Relaxed structures from a DFT study of the Rh vacancy at the 1/2⟨110⟩ edge dislocation in Rh (Fm-3m)

They can include metastable forms and reference structures, such as a clean host or a free molecule. Learned potentials proposed many of the starting structures, and made any amorphous part.

The defect in the dipole's cell (Rh743), relaxed in PBEsol with the first 504 atoms held:
743
Lattice="41.6992 0 0 0.0692 26.1953 2.3156 0 0 9.2623" pbc="T T T"
Rh 36.153 1.019 0.745
Rh 14 1.176 0.719
Rh 38.925 1.153 0.724
Rh 0.006 1.285 0.7
Rh 11.214 1.309 0.691
Rh 2.791 1.379 0.671
Rh 5.601 1.407 0.656
Rh 8.422 1.389 0.664
Rh 22.491 7.32 0.716
Rh 25.157 7.276 0.715
Rh 27.825 7.275 0.715
Rh 30.493 7.317 0.715
Rh 19.832 7.403 0.717
Rh 33.156 7.396 0.716
Rh 17.188 7.516 0.725
Rh 35.806 7.503 0.72
Rh 38.43 7.634 0.739
Rh 27.861 0.737 0.801
Rh 30.628 0.792 0.788
Rh 33.389 0.894 0.767
Rh 14.578 7.658 0.751
Rh 12.017 7.824 0.811
Rh 41.007 7.792 0.788
Rh 1.848 7.905 0.868
Rh 4.384 7.889 0.949
Rh 9.481 7.899 0.9
Rh 6.939 7.875 0.963
Rh 7.033 3.547 1.344
Rh 12.718 3.399 1.441
Rh 1.308 3.503 1.411
Rh 9.903 3.521 1.391
Rh 4.162 3.551 1.354
Rh 23.738 2.932 1.529
Rh 26.478 2.904 1.532
Rh 29.216 2.93 1.529
Rh 20.998 3.008 1.517
Rh 31.953 3.004 1.519
Rh 18.252 3.119 1.499
Rh 34.696 3.109 1.502
Rh 37.447 3.234 1.481
Rh 15.493 3.253 1.474
Rh 40.213 3.371 1.452
Rh 29.138 9.481 1.477
Rh 31.776 9.541 1.483
Rh 34.407 9.638 1.492
Rh 37.022 9.764 1.509
Rh 13.395 9.936 1.548
Rh 39.62 9.91 1.537
Rh 34.248 16.243 1.51
Rh 36.844 16.389 1.54
Rh 0.509 10.043 1.577
Rh 3.093 10.103 1.615
Rh 5.663 10.103 1.632
Rh 8.229 10.099 1.623
Rh 10.809 10.058 1.59
Rh 39.457 16.518 1.558
Rh 0.388 16.619 1.567
Rh 3.026 16.684 1.574
Rh 5.665 16.708 1.577
Rh 8.304 16.691 1.575
Rh 5.607 5.671 1.94
Rh 2.731 5.662 2.002
Rh 8.459 5.662 1.965
Rh 11.401 5.601 2.108
Rh 16.992 5.339 2.244
Rh 35.967 5.327 2.25
Rh 14.24 5.472 2.208
Rh 38.702 5.452 2.223
Rh 41.498 5.583 2.156
Rh 30.432 11.698 2.241
Rh 7.062 25.436 2.25
Rh 22.426 5.138 2.272
Rh 25.132 5.09 2.277
Rh 27.836 5.09 2.277
Rh 30.541 5.136 2.273
Rh 19.714 5.225 2.262
Rh 33.25 5.219 2.264
Rh 33.052 11.78 2.257
Rh 35.662 11.901 2.276
Rh 38.263 12.043 2.299
Rh 12.157 12.201 2.336
Rh 40.862 12.181 2.328
Rh 32.866 18.359 2.256
Rh 35.438 18.519 2.309
Rh 38.056 18.652 2.33
Rh 1.667 18.846 2.336
Rh 40.704 18.763 2.335
Rh 4.334 18.893 2.336
Rh 7.002 18.897 2.336
Rh 9.669 18.858 2.336
Rh 34.92 25 2.33
Rh 37.693 25.135 2.309
Rh 12.598 25.284 2.283
Rh 40.458 25.262 2.287
Rh 1.52 25.368 2.266
Rh 4.286 25.429 2.251
Rh 9.834 25.385 2.261
Rh 1.765 12.274 2.36
Rh 4.365 12.309 2.383
Rh 6.959 12.308 2.386
Rh 9.555 12.281 2.368
Rh 32.139 24.871 2.355
Rh 15.391 1.105 3.046
Rh 37.538 1.086 3.05
Rh 12.607 1.247 3.021
Rh 40.314 1.221 3.028
Rh 1.398 1.339 3
Rh 4.191 1.401 2.976
Rh 7.014 1.404 2.972
Rh 9.82 1.358 2.991
Rh 23.824 7.293 3.031
Rh 26.491 7.27 3.03
Rh 29.16 7.291 3.031
Rh 21.16 7.357 3.032
Rh 31.826 7.352 3.031
Rh 34.484 7.447 3.033
Rh 18.507 7.456 3.035
Rh 15.878 7.583 3.05
Rh 37.122 7.566 3.042
Rh 31.704 13.924 3.019
Rh 34.305 14.039 3.05
Rh 29.246 0.758 3.112
Rh 32.009 0.839 3.093
Rh 34.77 0.955 3.071
Rh 13.291 7.742 3.093
Rh 39.725 7.71 3.074
Rh 0.58 7.864 3.14
Rh 36.904 14.182 3.078
Rh 39.507 14.319 3.099
Rh 0.423 14.427 3.116
Rh 10.9 14.44 3.12
Rh 3.044 14.491 3.131
Rh 5.663 14.512 3.139
Rh 8.281 14.496 3.134
Rh 36.52 20.767 3.131
Rh 39.245 20.887 3.111
Rh 0.26 20.987 3.099
Rh 2.967 21.057 3.092
Rh 5.671 21.086 3.089
Rh 8.376 21.067 3.091
Rh 3.115 7.908 3.229
Rh 10.748 7.88 3.169
Rh 33.753 20.635 3.176
Rh 5.66 7.875 3.282
Rh 8.213 7.888 3.255
Rh 2.727 3.541 3.696
Rh 5.598 3.55 3.658
Rh 8.47 3.543 3.677
Rh 11.318 3.47 3.736
Rh 25.108 2.911 3.847
Rh 27.847 2.91 3.847
Rh 22.369 2.965 3.84
Rh 30.584 2.962 3.841
Rh 19.627 3.06 3.824
Rh 33.324 3.054 3.827
Rh 16.875 3.184 3.803
Rh 36.07 3.17 3.808
Rh 14.108 3.325 3.774
Rh 38.828 3.302 3.783
Rh 41.604 3.441 3.75
Rh 27.818 9.467 3.79
Rh 30.457 9.506 3.795
Rh 33.093 9.586 3.803
Rh 35.717 9.698 3.815
Rh 38.323 9.835 3.837
Rh 14.689 9.859 3.846
Rh 32.954 16.171 3.806
Rh 35.545 16.317 3.842
Rh 1.567 23.199 3.843
Rh 9.782 23.215 3.841
Rh 4.304 23.256 3.836
Rh 7.043 23.263 3.835
Rh 12.102 10.006 3.884
Rh 40.914 9.983 3.872
Rh 1.802 10.084 3.913
Rh 4.38 10.106 3.942
Rh 6.945 10.101 3.946
Rh 9.517 10.087 3.924
Rh 38.149 16.457 3.866
Rh 40.77 16.573 3.879
Rh 1.706 16.656 3.886
Rh 4.346 16.701 3.892
Rh 6.985 16.704 3.892
Rh 9.623 16.667 3.887
Rh 32.239 22.713 3.938
Rh 35.018 22.852 3.903
Rh 37.778 22.985 3.877
Rh 40.526 23.104 3.858
Rh 9.921 5.642 4.338
Rh 4.181 5.672 4.271
Rh 7.027 5.668 4.258
Rh 1.252 5.631 4.398
Rh 15.623 5.404 4.545
Rh 12.839 5.542 4.488
Rh 40.089 5.519 4.515
Rh 23.779 5.109 4.591
Rh 26.484 5.084 4.593
Rh 29.188 5.107 4.591
Rh 21.071 5.178 4.583
Rh 31.895 5.173 4.585
Rh 18.355 5.279 4.57
Rh 34.607 5.27 4.573
Rh 37.33 5.388 4.554
Rh 31.743 11.733 4.564
Rh 34.359 11.836 4.581
Rh 36.964 11.971 4.602
Rh 39.562 12.115 4.629
Rh 34.145 18.441 4.602
Rh 36.742 18.589 4.638
Rh 39.378 18.711 4.65
Rh 36.308 25.068 4.635
Rh 39.076 25.2 4.614
Rh 0.14 25.319 4.592
Rh 11.216 25.34 4.587
Rh 2.901 25.405 4.573
Rh 5.673 25.44 4.565
Rh 8.449 25.417 4.569
Rh 0.464 12.235 4.659
Rh 10.856 12.248 4.668
Rh 3.066 12.298 4.689
Rh 5.662 12.311 4.703
Rh 8.256 12.3 4.695
Rh 0.334 18.808 4.651
Rh 3 18.874 4.652
Rh 5.669 18.9 4.652
Rh 8.336 18.883 4.652
Rh 30.748 24.82 4.686
Rh 33.53 24.933 4.658
Rh 0.006 1.285 5.331
Rh 11.214 1.309 5.322
Rh 2.791 1.379 5.302
Rh 5.601 1.407 5.287
Rh 8.422 1.389 5.295
Rh 22.491 7.32 5.347
Rh 25.157 7.276 5.346
Rh 27.825 7.275 5.346
Rh 30.493 7.317 5.347
Rh 19.832 7.403 5.348
Rh 33.156 7.396 5.347
Rh 27.861 0.737 5.432
Rh 30.628 0.792 5.419
Rh 33.389 0.894 5.398
Rh 36.153 1.019 5.376
Rh 14 1.176 5.35
Rh 38.925 1.153 5.355
Rh 17.188 7.516 5.356
Rh 35.806 7.503 5.351
Rh 38.43 7.634 5.37
Rh 14.578 7.658 5.382
Rh 12.017 7.824 5.443
Rh 41.007 7.792 5.419
Rh 33.005 13.975 5.351
Rh 35.604 14.11 5.38
Rh 38.204 14.253 5.405
Rh 40.813 14.378 5.423
Rh 1.733 14.465 5.44
Rh 9.59 14.474 5.443
Rh 37.885 20.829 5.435
Rh 40.603 20.94 5.42
Rh 1.614 21.026 5.41
Rh 9.729 21.04 5.409
Rh 4.32 21.077 5.406
Rh 7.023 21.083 5.405
Rh 1.848 7.905 5.5
Rh 9.481 7.899 5.531
Rh 4.354 14.506 5.452
Rh 6.972 14.509 5.454
Rh 32.336 20.574 5.542
Rh 35.145 20.702 5.464
Rh 4.384 7.889 5.58
Rh 6.939 7.875 5.594
Rh 1.308 3.503 6.042
Rh 7.033 3.547 5.975
Rh 9.903 3.521 6.022
Rh 4.162 3.551 5.985
Rh 20.998 3.008 6.148
Rh 18.252 3.119 6.13
Rh 34.696 3.109 6.133
Rh 37.447 3.234 6.112
Rh 15.493 3.252 6.105
Rh 12.718 3.399 6.072
Rh 40.213 3.371 6.083
Rh 29.138 9.481 6.108
Rh 31.776 9.541 6.114
Rh 34.407 9.638 6.123
Rh 37.022 9.764 6.14
Rh 34.248 16.243 6.141
Rh 5.673 23.266 6.15
Rh 23.738 2.932 6.16
Rh 26.478 2.904 6.163
Rh 29.216 2.93 6.161
Rh 31.953 3.004 6.15
Rh 13.395 9.936 6.179
Rh 39.62 9.91 6.169
Rh 0.509 10.043 6.208
Rh 3.093 10.103 6.246
Rh 10.809 10.058 6.221
Rh 36.844 16.389 6.171
Rh 39.457 16.518 6.189
Rh 0.388 16.619 6.198
Rh 3.026 16.684 6.205
Rh 5.665 16.708 6.208
Rh 8.304 16.691 6.206
Rh 33.633 22.782 6.235
Rh 36.4 22.92 6.205
Rh 39.153 23.047 6.183
Rh 0.198 23.155 6.166
Rh 2.935 23.233 6.154
Rh 8.413 23.245 6.153
Rh 11.152 23.174 6.163
Rh 5.663 10.103 6.263
Rh 8.229 10.099 6.254
Rh 2.731 5.662 6.633
Rh 5.607 5.671 6.571
Rh 8.459 5.662 6.597
Rh 11.401 5.601 6.739
Rh 14.24 5.472 6.839
Rh 41.498 5.583 6.787
Rh 22.426 5.138 6.903
Rh 25.132 5.09 6.908
Rh 27.836 5.09 6.908
Rh 30.541 5.136 6.904
Rh 19.714 5.225 6.893
Rh 33.25 5.219 6.895
Rh 16.992 5.339 6.875
Rh 35.967 5.327 6.881
Rh 38.702 5.452 6.854
Rh 30.432 11.698 6.872
Rh 33.052 11.78 6.888
Rh 35.662 11.901 6.907
Rh 38.263 12.043 6.93
Rh 32.866 18.359 6.887
Rh 35.438 18.519 6.94
Rh 37.693 25.135 6.94
Rh 12.598 25.284 6.914
Rh 40.458 25.262 6.919
Rh 1.52 25.368 6.897
Rh 4.286 25.429 6.883
Rh 7.062 25.436 6.881
Rh 9.834 25.385 6.892
Rh 12.157 12.201 6.967
Rh 40.862 12.181 6.959
Rh 1.765 12.274 6.991
Rh 4.365 12.309 7.014
Rh 6.959 12.308 7.017
Rh 9.555 12.281 6.999
Rh 38.056 18.652 6.961
Rh 1.667 18.846 6.967
Rh 40.704 18.763 6.967
Rh 4.334 18.893 6.967
Rh 7.002 18.897 6.967
Rh 9.669 18.858 6.967
Rh 32.139 24.871 6.986
Rh 34.92 25 6.961
Rh 1.398 1.339 7.631
Rh 4.191 1.401 7.607
Rh 7.014 1.404 7.603
Rh 9.82 1.358 7.622
Rh 31.704 13.924 7.65
Rh 29.246 0.758 7.742
Rh 32.009 0.839 7.724
Rh 34.77 0.955 7.702
Rh 15.391 1.105 7.677
Rh 37.538 1.086 7.681
Rh 12.607 1.247 7.652
Rh 40.314 1.221 7.659
Rh 23.824 7.293 7.662
Rh 26.491 7.27 7.661
Rh 29.16 7.291 7.662
Rh 21.16 7.357 7.663
Rh 31.826 7.352 7.662
Rh 34.484 7.447 7.663
Rh 18.507 7.456 7.666
Rh 15.878 7.583 7.681
Rh 37.122 7.566 7.673
Rh 13.291 7.742 7.723
Rh 39.725 7.71 7.705
Rh 34.305 14.039 7.682
Rh 36.904 14.182 7.709
Rh 39.507 14.319 7.73
Rh 0.423 14.427 7.747
Rh 39.245 20.887 7.742
Rh 0.26 20.987 7.73
Rh 2.967 21.057 7.723
Rh 5.671 21.086 7.721
Rh 8.376 21.067 7.722
Rh 0.58 7.864 7.771
Rh 10.748 7.88 7.8
Rh 10.9 14.44 7.751
Rh 3.044 14.491 7.762
Rh 5.663 14.512 7.77
Rh 8.281 14.496 7.765
Rh 33.753 20.635 7.808
Rh 36.52 20.767 7.763
Rh 3.115 7.909 7.86
Rh 5.66 7.875 7.913
Rh 8.213 7.888 7.885
Rh 2.727 3.541 8.327
Rh 5.598 3.55 8.288
Rh 8.47 3.543 8.308
Rh 16.874 3.183 8.434
Rh 36.07 3.17 8.439
Rh 14.108 3.325 8.405
Rh 38.828 3.302 8.414
Rh 41.604 3.441 8.381
Rh 11.318 3.469 8.366
Rh 27.818 9.467 8.421
Rh 30.457 9.506 8.426
Rh 33.093 9.586 8.434
Rh 35.717 9.698 8.446
Rh 32.954 16.171 8.437
Rh 25.108 2.911 8.478
Rh 27.847 2.91 8.478
Rh 22.369 2.965 8.471
Rh 30.584 2.962 8.472
Rh 19.627 3.06 8.455
Rh 33.324 3.054 8.457
Rh 38.323 9.835 8.468
Rh 14.689 9.859 8.477
Rh 12.102 10.006 8.515
Rh 40.914 9.983 8.503
Rh 1.802 10.084 8.544
Rh 35.545 16.317 8.473
Rh 38.149 16.457 8.497
Rh 40.77 16.573 8.51
Rh 1.706 16.656 8.517
Rh 4.346 16.701 8.523
Rh 6.985 16.704 8.523
Rh 9.623 16.667 8.518
Rh 35.018 22.852 8.534
Rh 37.778 22.985 8.508
Rh 40.526 23.104 8.489
Rh 1.567 23.199 8.474
Rh 9.782 23.215 8.472
Rh 4.304 23.256 8.467
Rh 7.043 23.263 8.466
Rh 4.38 10.106 8.573
Rh 6.945 10.101 8.577
Rh 9.517 10.087 8.555
Rh 32.239 22.713 8.569
Rh 4.181 5.672 8.902
Rh 7.027 5.668 8.889
Rh 1.251 5.631 9.029
Rh 9.921 5.642 8.969
Rh 12.839 5.542 9.119
Rh 40.089 5.519 9.145
Rh 23.779 5.109 9.221
Rh 26.484 5.084 9.224
Rh 29.188 5.107 9.222
Rh 21.071 5.178 9.214
Rh 31.895 5.173 9.216
Rh 18.355 5.279 9.201
Rh 34.607 5.27 9.204
Rh 15.623 5.404 9.176
Rh 37.33 5.388 9.185
Rh 31.743 11.733 9.195
Rh 34.359 11.836 9.212
Rh 36.964 11.971 9.233
Rh 34.145 18.441 9.233
Rh 39.076 25.2 9.245
Rh 0.14 25.319 9.223
Rh 11.216 25.34 9.218
Rh 2.901 25.405 9.204
Rh 5.673 25.44 9.196
Rh 8.449 25.417 9.2
Rh 39.562 12.115 9.259
Rh 0.464 12.235 9.29
Rh 10.856 12.248 9.299
Rh 3.066 12.298 9.32
Rh 5.662 12.311 9.334
Rh 8.256 12.3 9.326
Rh 36.742 18.589 9.269
Rh 39.378 18.711 9.28
Rh 0.334 18.808 9.282
Rh 3 18.874 9.282
Rh 5.669 18.9 9.283
Rh 8.336 18.883 9.282
Rh 30.748 24.82 9.317
Rh 33.53 24.933 9.288
Rh 36.308 25.068 9.266
Rh 33.005 13.975 9.982
Rh 35.604 14.11 10.011
Rh 38.204 14.253 10.035
Rh 1.614 21.026 10.041
Rh 9.729 21.04 10.04
Rh 4.32 21.078 10.036
Rh 7.023 21.083 10.036
Rh 40.813 14.378 10.054
Rh 1.733 14.465 10.071
Rh 4.354 14.506 10.083
Rh 6.972 14.509 10.085
Rh 9.59 14.474 10.074
Rh 35.145 20.702 10.095
Rh 37.885 20.829 10.066
Rh 40.603 20.94 10.051
Rh 32.336 20.574 10.173
Rh 36.4 22.92 10.836
Rh 39.153 23.047 10.813
Rh 0.198 23.155 10.796
Rh 2.935 23.233 10.785
Rh 8.413 23.245 10.784
Rh 11.152 23.174 10.794
Rh 5.673 23.266 10.781
Rh 33.633 22.782 10.866
Rh 16.786 1.027 0.742
Rh 25.083 0.736 0.801
Rh 22.314 0.791 0.791
Rh 19.553 0.895 0.768
Rh 21.346 16.143 1.444
Rh 29.065 16.07 1.426
Rh 21.224 9.547 1.482
Rh 23.86 9.486 1.474
Rh 26.498 9.466 1.472
Rh 18.596 9.647 1.495
Rh 15.986 9.781 1.515
Rh 31.655 16.118 1.466
Rh 18.776 16.247 1.505
Rh 16.185 16.407 1.544
Rh 13.573 16.537 1.562
Rh 10.943 16.635 1.568
Rh 22.609 18.315 2.045
Rh 25.188 18.316 2.054
Rh 27.768 18.287 2.083
Rh 22.575 11.706 2.235
Rh 25.192 11.67 2.224
Rh 27.81 11.666 2.227
Rh 30.316 18.262 2.166
Rh 19.957 11.784 2.256
Rh 17.35 11.913 2.278
Rh 14.754 12.065 2.306
Rh 20.13 18.316 2.283
Rh 17.6 18.529 2.333
Rh 14.986 18.669 2.341
Rh 12.336 18.78 2.337
Rh 18.167 24.99 2.325
Rh 15.375 25.149 2.306
Rh 23.726 24.784 2.387
Rh 26.546 24.767 2.396
Rh 29.355 24.786 2.382
Rh 20.94 24.863 2.36
Rh 21.309 13.936 3.01
Rh 23.906 13.884 2.979
Rh 26.5 13.868 2.972
Rh 29.098 13.872 2.987
Rh 26.474 0.731 3.118
Rh 20.935 0.837 3.097
Rh 23.698 0.758 3.113
Rh 18.169 0.961 3.071
Rh 18.711 14.044 3.051
Rh 16.117 14.2 3.081
Rh 13.514 14.339 3.103
Rh 16.539 20.78 3.139
Rh 13.805 20.905 3.114
Rh 11.088 21.004 3.099
Rh 19.33 20.627 3.195
Rh 22.221 20.524 3.338
Rh 30.876 20.53 3.298
Rh 25.131 20.512 3.41
Rh 27.963 20.5 3.406
Rh 22.642 16.1 3.744
Rh 25.212 16.081 3.721
Rh 27.781 16.069 3.728
Rh 22.541 9.513 3.793
Rh 25.179 9.471 3.788
Rh 19.909 9.594 3.803
Rh 17.289 9.711 3.82
Rh 30.363 16.081 3.76
Rh 20.063 16.165 3.812
Rh 17.481 16.329 3.849
Rh 14.88 16.475 3.871
Rh 12.258 16.589 3.881
Rh 20.839 22.702 3.947
Rh 18.05 22.853 3.906
Rh 15.282 23.001 3.879
Rh 12.527 23.124 3.857
Rh 23.673 22.627 4
Rh 26.548 22.626 4.023
Rh 29.413 22.626 3.991
Rh 23.933 18.302 4.371
Rh 26.497 18.304 4.369
Rh 29.051 18.265 4.434
Rh 23.885 11.683 4.543
Rh 26.502 11.662 4.54
Rh 29.12 11.677 4.549
Rh 21.412 18.284 4.516
Rh 31.59 18.294 4.529
Rh 21.265 11.748 4.556
Rh 18.651 11.844 4.582
Rh 16.052 11.99 4.608
Rh 13.456 12.139 4.637
Rh 18.893 18.444 4.634
Rh 16.765 25.078 4.632
Rh 13.986 25.221 4.61
Rh 16.296 18.603 4.653
Rh 13.66 18.729 4.654
Rh 11.004 18.824 4.653
Rh 22.33 24.81 4.696
Rh 25.131 24.769 4.71
Rh 27.955 24.769 4.708
Rh 19.547 24.931 4.66
Rh 22.61 13.901 5.311
Rh 25.206 13.872 5.289
Rh 27.798 13.865 5.294
Rh 30.4 13.891 5.318
Rh 25.084 0.738 5.433
Rh 22.315 0.792 5.422
Rh 19.553 0.896 5.399
Rh 16.783 1.031 5.374
Rh 20.008 13.979 5.352
Rh 17.415 14.127 5.383
Rh 14.818 14.275 5.409
Rh 12.209 14.396 5.427
Rh 15.168 20.847 5.442
Rh 12.444 20.959 5.422
Rh 17.915 20.711 5.48
Rh 20.752 20.564 5.571
Rh 23.692 20.505 5.705
Rh 26.536 20.502 5.733
Rh 29.402 20.505 5.687
Rh 23.935 16.076 6.049
Rh 26.497 16.076 6.039
Rh 21.224 9.548 6.112
Rh 23.86 9.489 6.106
Rh 26.497 9.468 6.105
Rh 18.597 9.649 6.127
Rh 15.988 9.785 6.147
Rh 21.357 16.12 6.101
Rh 29.07 16.069 6.058
Rh 31.657 16.117 6.099
Rh 18.783 16.257 6.156
Rh 16.191 16.408 6.182
Rh 13.574 16.537 6.193
Rh 10.944 16.635 6.201
Rh 19.441 22.776 6.244
Rh 16.665 22.932 6.209
Rh 13.902 23.066 6.183
Rh 22.252 22.636 6.296
Rh 25.11 22.625 6.336
Rh 27.978 22.621 6.331
Rh 30.834 22.656 6.277
Rh 22.692 18.251 6.742
Rh 25.214 18.309 6.675
Rh 27.776 18.289 6.711
Rh 30.32 18.264 6.799
Rh 22.574 11.706 6.866
Rh 25.188 11.681 6.859
Rh 27.808 11.669 6.859
Rh 19.959 11.783 6.886
Rh 17.354 11.925 6.912
Rh 14.755 12.067 6.937
Rh 15.373 25.152 6.938
Rh 20.22 18.357 6.958
Rh 17.628 18.533 6.958
Rh 14.994 18.67 6.967
Rh 12.341 18.781 6.971
Rh 23.724 24.783 7.018
Rh 26.543 24.765 7.027
Rh 29.355 24.785 7.014
Rh 20.937 24.863 6.993
Rh 18.155 25.004 6.964
Rh 21.308 13.932 7.647
Rh 23.902 13.893 7.618
Rh 26.498 13.874 7.607
Rh 29.097 13.874 7.619
Rh 26.472 0.73 7.748
Rh 20.935 0.838 7.727
Rh 23.697 0.758 7.744
Rh 18.172 0.958 7.702
Rh 18.714 14.05 7.684
Rh 16.118 14.202 7.713
Rh 13.515 14.34 7.734
Rh 13.807 20.905 7.746
Rh 11.088 21.003 7.73
Rh 19.324 20.622 7.83
Rh 16.542 20.779 7.772
Rh 30.877 20.531 7.93
Rh 22.213 20.46 7.981
Rh 25.102 20.501 8.042
Rh 27.953 20.5 8.039
Rh 22.541 9.512 8.425
Rh 25.178 9.473 8.419
Rh 19.909 9.592 8.435
Rh 17.289 9.713 8.45
Rh 22.616 16.129 8.391
Rh 25.196 16.101 8.355
Rh 27.773 16.073 8.36
Rh 30.358 16.085 8.393
Rh 20.085 16.181 8.449
Rh 17.495 16.338 8.479
Rh 14.887 16.476 8.502
Rh 12.263 16.592 8.513
Rh 18.056 22.852 8.543
Rh 15.284 23 8.51
Rh 12.527 23.123 8.488
Rh 23.664 22.623 8.632
Rh 29.412 22.624 8.621
Rh 20.849 22.684 8.579
Rh 26.538 22.621 8.653
Rh 23.824 18.323 9.026
Rh 26.456 18.309 9.006
Rh 29.026 18.267 9.063
Rh 21.265 11.744 9.192
Rh 23.882 11.685 9.176
Rh 26.5 11.665 9.172
Rh 29.119 11.678 9.18
Rh 18.652 11.844 9.214
Rh 16.05 11.986 9.238
Rh 31.583 18.296 9.16
Rh 13.986 25.22 9.241
Rh 13.456 12.139 9.267
Rh 19.01 18.443 9.25
Rh 16.341 18.605 9.281
Rh 13.688 18.729 9.286
Rh 11.01 18.824 9.283
Rh 22.328 24.814 9.322
Rh 25.128 24.767 9.34
Rh 27.953 24.767 9.337
Rh 19.551 24.926 9.29
Rh 16.763 25.078 9.266
Rh 22.605 13.906 9.942
Rh 25.199 13.88 9.921
Rh 27.795 13.869 9.925
Rh 30.399 13.892 9.948
Rh 20.009 13.98 9.979
Rh 17.414 14.123 10.012
Rh 14.818 14.273 10.04
Rh 12.209 14.396 10.058
Rh 17.938 20.697 10.109
Rh 15.177 20.844 10.072
Rh 12.448 20.956 10.051
Rh 20.768 20.469 10.172
Rh 23.697 20.514 10.34
Rh 29.402 20.505 10.316
Rh 26.538 20.503 10.364
Rh 23.909 16.104 10.672
Rh 26.486 16.083 10.667
Rh 16.666 22.926 10.838
Rh 13.904 23.065 10.814
Rh 22.243 22.641 10.915
Rh 30.834 22.656 10.908
Rh 19.466 22.75 10.869
Rh 25.114 22.628 10.966
Rh 27.978 22.621 10.959
